Relaxed crystal structures

LiScSe2 (P3m1), relaxed in r2SCAN:
{"group": "P3m1", "cell": {"a": 3.902, "c": 6.819}, "sites": [["Li", "1b", "1/3", "2/3", 0.612], ["Sc", "1a", 0, 0, 0.0356], ["Se", "1b", "1/3", "2/3", 0.2441], ["Se", "1c", "2/3", "1/3", 0.7974]]}

LiScS2 (P3m1), relaxed in r2SCAN:
{"group": "P3m1", "cell": {"a": 3.734, "c": 6.477}, "sites": [["Li", "1b", "1/3", "2/3", 0.574], ["Sc", "1a", 0, 0, -0.0002], ["S", "1b", "1/3", "2/3", 0.2059], ["S", "1c", "2/3", "1/3", 0.7619]]}

LiScSe2 (P-3m1), relaxed in r2SCAN:
{"group": "P-3m1", "cell": {"a": 3.894, "c": 13.774}, "sites": [["Sc", "1a", 0, 0, 0], ["Sc", "1b", 0, 0, 0.5], ["Se", "2d", "1/3", "2/3", 0.1089], ["Li", "2d", "1/3", "2/3", 0.2821], ["Se", "2d", "2/3", "1/3", 0.3879]]}
